Relaxed structures: Fm-3m Al(111) on Pnma Ni2Si(100)

15 cells of Al(111) on 4 of Ni2Si(100), with [31-4] along [021]; the film is strained by +1.2% and −0.5% in the plane and −0.1% along its normal. The learned potential PET-MAD placed the film on the substrate, for up to three pairs of terminations. DFT then relaxed up to 6 Å on each side of the interface, with the rest of the substrate held and the rest of the film rigid, and the same atoms of each slab alone.

The strained slab of Fm-3m Al(111) alone (Al90), relaxed in r2SCAN+rVV10:
90
Lattice="7.396 6.9961 0 -7.396 6.9961 0 0 0 25.6" pbc="T T F"
Al 1.144 2.442 7.044
Al -1.321 3.841 7.044
Al 3.61 3.841 7.044
Al -3.786 5.24 7.044
Al 1.144 5.24 7.044
Al -6.252 6.639 7.044
Al -1.321 6.639 7.044
Al 3.61 6.639 7.044
Al -3.786 8.039 7.044
Al 1.144 8.039 7.044
Al 6.075 8.039 7.044
Al -1.321 9.438 7.044
Al 3.61 9.438 7.044
Al 1.144 10.837 7.044
Al -1.321 12.236 7.044
Al -0.493 2.443 9.376
Al -2.958 3.842 9.376
Al 1.972 3.842 9.376
Al -5.424 5.242 9.376
Al -0.493 5.242 9.376
Al 4.438 5.242 9.376
Al -2.958 6.641 9.376
Al 1.972 6.641 9.376
Al 6.903 6.641 9.376
Al -5.424 8.04 9.376
Al -0.493 8.04 9.376
Al 4.438 8.04 9.376
Al -2.958 9.439 9.376
Al 1.972 9.439 9.376
Al -0.493 10.838 9.376
Al 0.34 1.046 11.652
Al -2.126 2.446 11.652
Al 0.34 3.845 11.652
Al -2.126 5.244 11.652
Al 2.805 5.244 11.652
Al -4.591 6.643 11.652
Al 0.34 6.643 11.652
Al 5.27 6.643 11.652
Al -2.125 8.043 11.652
Al 2.805 8.043 11.652
Al -4.591 9.442 11.652
Al 0.34 9.442 11.652
Al -2.126 10.841 11.652
Al 2.805 10.841 11.652
Al 0.34 12.24 11.652
Al 1.162 2.446 13.947
Al -1.304 3.845 13.947
Al 3.627 3.845 13.947
Al -3.769 5.244 13.947
Al 1.162 5.244 13.947
Al -6.234 6.643 13.947
Al -1.304 6.643 13.947
Al 3.627 6.643 13.947
Al -3.769 8.043 13.947
Al 1.162 8.043 13.947
Al 6.092 8.043 13.947
Al -1.304 9.442 13.947
Al 3.627 9.442 13.947
Al 1.162 10.841 13.947
Al -1.304 12.24 13.947
Al -0.47 2.444 16.237
Al -2.935 3.843 16.237
Al 1.996 3.843 16.237
Al -5.4 5.242 16.237
Al -0.47 5.242 16.237
Al 4.461 5.242 16.237
Al -2.935 6.642 16.237
Al 1.996 6.642 16.237
Al 6.926 6.642 16.237
Al -5.4 8.041 16.237
Al -0.47 8.041 16.237
Al 4.461 8.041 16.237
Al -2.935 9.44 16.237
Al 1.996 9.44 16.237
Al -0.47 10.839 16.237
Al 0.355 1.048 18.552
Al -2.111 2.448 18.552
Al 0.355 3.847 18.552
Al -2.111 5.246 18.552
Al 2.82 5.246 18.552
Al -4.576 6.645 18.552
Al 0.355 6.645 18.552
Al 5.285 6.645 18.552
Al -2.111 8.044 18.552
Al 2.82 8.044 18.552
Al -4.576 9.444 18.552
Al 0.355 9.444 18.552
Al -2.111 10.843 18.552
Al 2.82 10.843 18.552
Al 0.355 12.242 18.552

The interface (Al90Ni80Si40), relaxed in r2SCAN+rVV10:
210
Lattice="7.396 6.9961 0 -7.396 6.9961 0 0 0 38.4" pbc="T T F"
Ni -2.773 4.843 6.906
Ni 0.925 4.843 6.906
Ni 4.623 4.843 6.906
Ni 0.925 11.839 6.906
Ni -6.47 7.342 7.525
Ni -2.771 7.342 7.525
Ni 0.927 7.342 7.525
Ni 4.625 7.342 7.525
Si -2.771 2.627 7.559
Si 0.927 2.627 7.559
Si -4.62 6.073 7.611
Si -0.922 6.073 7.611
Si 2.776 6.073 7.611
Si -2.771 9.623 7.559
Si 0.927 9.623 7.559
Si -0.922 13.069 7.611
Ni -0.923 3.864 8.216
Ni 2.775 3.864 8.216
Ni -0.923 10.86 8.216
Ni 2.775 10.86 8.216
Ni -0.923 1.465 8.683
Ni -4.621 8.461 8.683
Ni -0.923 8.461 8.683
Ni 2.775 8.461 8.683
Ni -2.771 5.466 9.207
Ni 0.927 5.466 9.207
Ni 4.625 5.466 9.207
Ni 0.927 12.462 9.207
Ni -2.773 3.023 9.849
Ni 0.925 3.023 9.849
Ni -2.773 10.019 9.849
Ni 0.925 10.019 9.849
Si -6.469 7.728 9.886
Si -2.771 7.728 9.886
Si 0.927 7.728 9.886
Si 4.625 7.728 9.886
Si -0.923 4.254 10.449
Si 2.775 4.254 10.449
Si -0.923 11.25 10.449
Si 2.775 11.25 10.449
Ni -4.621 6.543 10.535
Ni -0.923 6.543 10.535
Ni 2.775 6.543 10.535
Ni 6.473 6.543 10.535
Ni -0.926 1.973 11.18
Ni -4.624 8.969 11.18
Ni -0.926 8.969 11.18
Ni 2.772 8.969 11.18
Ni -2.774 4.97 11.622
Ni 0.924 4.97 11.622
Ni 4.622 4.97 11.622
Ni 0.924 11.966 11.622
Ni -6.471 7.415 12.201
Ni -2.773 7.415 12.201
Ni 0.924 7.415 12.201
Ni 4.622 7.415 12.201
Si -2.773 2.7 12.388
Si 0.924 2.7 12.388
Si -2.774 9.696 12.388
Si 0.924 9.696 12.388
Si -4.622 6.198 12.791
Si -0.925 6.198 12.791
Si 2.773 6.198 12.791
Si 6.471 6.198 12.791
Ni -0.924 3.917 12.977
Ni 2.773 3.917 12.977
Ni -0.925 10.913 12.977
Ni 2.773 10.913 12.977
Ni -4.641 8.445 13.617
Ni -0.908 8.444 13.609
Ni -0.972 1.416 13.665
Ni 2.826 8.415 13.666
Ni -2.773 5.516 14.091
Ni 0.953 5.57 14.087
Ni 4.623 5.62 14.082
Ni 0.899 12.571 14.088
Ni -2.772 3.039 14.637
Ni 0.899 3.096 14.576
Ni 0.951 10.089 14.583
Ni -2.774 10.095 14.665
Si -2.773 7.811 14.76
Si -6.502 7.839 14.882
Si 0.959 7.835 14.863
Si 4.624 7.844 15.078
Si 2.756 4.316 15.241
Si -0.902 11.311 15.248
Si 2.777 11.29 15.232
Si -0.93 4.292 15.251
Ni -4.641 6.576 15.376
Ni -0.901 6.573 15.361
Ni 2.781 6.593 15.507
Ni 6.465 6.595 15.51
Ni -4.763 9.11 16.037
Ni -0.794 9.087 16.017
Ni -0.854 2.148 16.141
Ni 2.718 9.151 16.163
Ni 4.626 4.9 16.517
Ni -2.791 4.636 16.617
Ni 0.92 4.699 16.62
Ni 0.947 11.713 16.612
Ni -2.765 7.125 16.884
Ni -6.382 7.333 17.082
Ni 0.844 7.33 17.061
Si -2.769 9.52 17.059
Ni 4.602 7.204 17.304
Si -4.605 5.99 17.62
Si -0.934 5.988 17.603
Si 4.615 9.491 17.57
Si 2.605 6.015 17.694
Si 0.84 9.537 17.738
Si -0.763 13.019 17.692
Si 1.02 2.543 17.784
Ni 2.949 3.791 17.999
Ni -1.069 10.786 17.956
Ni -0.933 3.815 18.209
Ni -4.305 8.248 18.316
Ni -1.214 8.252 18.314
Ni 2.759 10.813 18.262
Ni -0.874 1.245 18.429
Ni 2.686 8.229 18.488
Al 4.632 5.239 19.24
Al -2.772 6.898 19.764
Al -2.777 9.6 19.796
Al -2.762 4.065 19.886
Al 4.635 7.984 19.965
Al -0.304 5.332 20.108
Al -0.266 10.974 20.141
Al 2.138 3.967 20.185
Al -5.21 5.362 20.156
Al 2.153 6.696 20.249
Al 7.091 6.742 20.209
Al -0.342 2.596 20.25
Al -5.361 8.131 20.316
Al -0.16 8.118 20.303
Al 2.178 9.606 20.302
Al -1.965 5.38 22.348
Al -2.012 10.934 22.282
Al -2.03 2.571 22.373
Al 2.979 5.349 22.436
Al -4.412 6.738 22.437
Al 5.396 6.716 22.366
Al -2.02 8.154 22.365
Al -4.435 9.568 22.426
Al 0.452 1.14 22.499
Al 0.465 3.962 22.472
Al 0.48 6.745 22.496
Al 2.985 8.14 22.484
Al 0.463 9.567 22.471
Al 2.983 10.973 22.46
Al 0.468 12.332 22.477
Al -1.157 1.153 24.731
Al 1.309 2.552 24.731
Al -1.157 3.951 24.731
Al 3.774 3.951 24.731
Al -3.622 5.35 24.731
Al 1.309 5.35 24.731
Al -6.087 6.75 24.731
Al -1.157 6.75 24.731
Al 3.774 6.75 24.731
Al -3.622 8.149 24.731
Al 1.309 8.149 24.731
Al -1.157 9.548 24.731
Al 3.774 9.548 24.731
Al 1.309 10.947 24.731
Al -1.156 12.346 24.731
Al -0.335 2.552 27.026
Al -2.8 3.951 27.026
Al 2.131 3.951 27.026
Al -5.265 5.35 27.026
Al -0.335 5.35 27.026
Al 4.596 5.35 27.026
Al -2.8 6.75 27.026
Al 2.131 6.75 27.026
Al 7.061 6.75 27.026
Al -5.265 8.149 27.026
Al -0.335 8.149 27.026
Al 4.596 8.149 27.026
Al -2.8 9.548 27.026
Al 2.131 9.548 27.026
Al -0.335 10.947 27.026
Al 0.499 1.151 29.316
Al -1.966 2.55 29.316
Al 0.499 3.949 29.316
Al -1.966 5.349 29.316
Al 2.965 5.349 29.316
Al -4.431 6.748 29.316
Al 0.499 6.748 29.316
Al 5.43 6.748 29.316
Al -1.966 8.147 29.316
Al 2.965 8.147 29.316
Al -4.431 9.546 29.316
Al 0.499 9.546 29.316
Al -1.966 10.946 29.316
Al 2.965 10.945 29.316
Al 0.499 12.345 29.316
Al -1.142 1.155 31.631
Al 1.324 2.554 31.631
Al -1.142 3.953 31.631
Al 3.789 3.953 31.631
Al -3.607 5.352 31.631
Al 1.324 5.352 31.631
Al -6.072 6.751 31.631
Al -1.142 6.751 31.631
Al 3.789 6.751 31.631
Al -3.607 8.151 31.631
Al 1.324 8.151 31.631
Al -1.142 9.55 31.631
Al 3.789 9.55 31.631
Al 1.324 10.949 31.631
Al -1.142 12.348 31.631

The interface (Al90Ni80Si40), relaxed in r2SCAN+rVV10:
210
Lattice="7.396 6.9961 0 -7.396 6.9961 0 0 0 38.4" pbc="T T F"
Ni -0.922 1.722 6.907
Ni -4.62 8.718 6.907
Ni -0.922 8.718 6.907
Ni 2.776 8.718 6.907
Ni -2.772 4.984 7.192
Ni 0.926 4.984 7.192
Ni 4.624 4.984 7.192
Ni 0.926 11.98 7.192
Si -2.772 2.739 7.743
Si 0.926 2.739 7.743
Si -2.772 9.735 7.743
Si 0.926 9.735 7.743
Si -4.62 6.193 7.837
Si -0.922 6.193 7.837
Si 2.775 6.193 7.837
Si 6.473 6.193 7.837
Ni -6.47 7.433 7.956
Ni -2.772 7.433 7.956
Ni 0.926 7.433 7.956
Ni 4.624 7.433 7.956
Ni -0.922 3.917 8.447
Ni 2.776 3.917 8.447
Ni -0.922 10.914 8.447
Ni 2.776 10.914 8.447
Ni -0.923 1.501 9.224
Ni -4.621 8.497 9.224
Ni -0.923 8.497 9.224
Ni 2.775 8.497 9.224
Ni -2.771 5.511 9.548
Ni 0.927 5.511 9.548
Ni 4.625 5.511 9.548
Ni 0.927 12.507 9.548
Ni -2.772 3.04 10.109
Ni 0.925 3.04 10.109
Ni -2.773 10.037 10.109
Ni 0.925 10.037 10.109
Si -6.47 7.736 10.335
Si -2.772 7.736 10.335
Si 0.926 7.736 10.335
Si 4.624 7.736 10.335
Si -0.923 4.264 10.716
Si 2.775 4.264 10.716
Si -0.923 11.26 10.716
Si 2.775 11.26 10.716
Ni -4.621 6.542 10.969
Ni -0.923 6.542 10.969
Ni 2.775 6.542 10.969
Ni 6.473 6.542 10.969
Ni -0.926 2.028 11.591
Ni -4.624 9.024 11.591
Ni -0.926 9.024 11.591
Ni 2.772 9.024 11.591
Ni -2.773 4.943 11.978
Ni 0.925 4.943 11.978
Ni 4.622 4.943 11.978
Ni 0.924 11.939 11.978
Ni -6.471 7.415 12.607
Ni -2.773 7.415 12.607
Ni 0.924 7.415 12.607
Ni 4.622 7.415 12.607
Si -2.773 2.7 12.794
Si 0.924 2.7 12.794
Si -2.774 9.696 12.794
Si 0.924 9.696 12.794
Si -4.613 6.189 13.203
Si -0.915 6.201 13.209
Si 2.766 6.201 13.207
Si 6.46 6.192 13.204
Ni -0.925 3.917 13.407
Ni 2.774 3.917 13.412
Ni -0.931 10.896 13.395
Ni 2.779 10.896 13.397
Ni -0.971 1.449 14.026
Ni -4.58 8.441 14.019
Ni -0.912 8.415 14.059
Ni 2.766 8.412 14.066
Ni -2.749 5.556 14.421
Ni 0.928 5.575 14.444
Ni 4.597 5.562 14.425
Ni 0.921 12.494 14.375
Ni -2.782 3.083 15.082
Ni 0.924 3.101 15.069
Si -6.471 7.793 15.14
Ni -2.77 10.084 15.085
Ni 0.928 10.072 15.06
Si -2.744 7.786 15.361
Si 0.925 7.816 15.427
Si 4.59 7.789 15.385
Si -0.933 4.28 15.696
Si 2.779 4.283 15.701
Ni -4.643 6.555 15.705
Ni 6.489 6.565 15.71
Si -0.933 11.285 15.67
Si 2.778 11.281 15.674
Ni -0.907 6.585 15.866
Ni 2.754 6.59 15.882
Ni -1.038 1.949 16.528
Ni -4.527 8.916 16.516
Ni -0.864 9.084 16.523
Ni 2.724 9.088 16.538
Ni 0.915 12.018 16.83
Ni 0.924 5.043 16.904
Ni -2.77 5.104 16.877
Ni 4.62 5.115 16.881
Si 0.92 2.694 17.403
Ni -6.477 7.446 17.407
Si -2.691 9.9 17.615
Si -2.856 2.904 17.676
Ni 0.91 7.438 17.82
Ni -2.626 7.586 17.752
Ni 4.482 7.566 17.786
Si 0.922 9.773 17.793
Si -4.588 6.414 17.945
Si 6.44 6.39 17.946
Si 2.777 6.044 18.087
Si -0.948 6.058 18.071
Ni -0.837 3.786 18.231
Ni 2.699 3.759 18.196
Ni -0.896 11.117 18.29
Ni 2.731 11.14 18.271
Al -1.449 1.637 19.52
Al -4.117 8.635 19.485
Al 0.91 5.849 19.945
Al -6.497 7.211 19.912
Al 0.906 3.073 20.021
Al 0.923 11.3 19.988
Al -1.727 7.239 20.148
Al 3.511 7.251 20.148
Al 0.929 8.518 20.107
Al -1.598 9.911 20.195
Al 3.402 9.909 20.179
Al -1.587 4.469 20.297
Al 3.407 4.457 20.269
Al -4.063 5.673 20.255
Al 5.908 5.659 20.265
Al 6.708 7.211 22.344
Al -5.615 8.577 22.272
Al -0.691 2.973 22.403
Al 1.735 4.389 22.381
Al -5.685 5.779 22.374
Al -0.681 5.81 22.43
Al -3.218 7.174 22.411
Al 1.76 7.172 22.378
Al -0.712 8.557 22.414
Al 4.288 8.575 22.404
Al -3.2 9.951 22.404
Al 1.725 9.968 22.401
Al -3.214 4.332 22.478
Al 4.227 5.819 22.462
Al -0.695 11.347 22.459
Al 0.112 1.578 24.703
Al -2.353 2.978 24.703
Al 2.578 2.978 24.703
Al 0.112 4.377 24.703
Al -2.353 5.776 24.703
Al 2.578 5.776 24.703
Al -4.818 7.175 24.703
Al 0.112 7.175 24.703
Al 5.043 7.175 24.703
Al -2.353 8.574 24.703
Al 2.578 8.574 24.703
Al 0.112 9.974 24.703
Al -2.353 11.373 24.703
Al 2.578 11.373 24.703
Al 0.112 12.772 24.703
Al -1.531 1.578 26.997
Al 0.934 2.978 26.997
Al -1.531 4.377 26.997
Al 3.399 4.377 26.997
Al -3.997 5.776 26.997
Al 0.934 5.776 26.997
Al 5.865 5.776 26.997
Al -6.462 7.175 26.997
Al -1.531 7.175 26.997
Al 3.399 7.175 26.997
Al -3.997 8.574 26.997
Al 0.934 8.574 26.997
Al -1.531 9.974 26.997
Al 3.399 9.974 26.997
Al 0.934 11.373 26.997
Al -0.697 2.976 29.287
Al -3.162 4.375 29.287
Al 1.768 4.375 29.287
Al -5.628 5.774 29.287
Al -0.697 5.774 29.287
Al 4.234 5.774 29.287
Al -3.162 7.174 29.287
Al 1.768 7.173 29.287
Al 6.699 7.173 29.287
Al -5.628 8.573 29.287
Al -0.697 8.573 29.287
Al 4.234 8.573 29.287
Al -3.162 9.972 29.287
Al 1.768 9.972 29.287
Al -0.697 11.371 29.287
Al 0.127 1.58 31.602
Al -2.338 2.979 31.602
Al 2.592 2.979 31.602
Al 0.127 4.379 31.602
Al -2.338 5.778 31.602
Al 2.592 5.778 31.602
Al -4.803 7.177 31.602
Al 0.127 7.177 31.602
Al 5.058 7.177 31.602
Al -2.338 8.576 31.602
Al 2.592 8.576 31.602
Al 0.127 9.976 31.602
Al -2.338 11.375 31.602
Al 2.592 11.375 31.602
Al 0.127 12.774 31.602
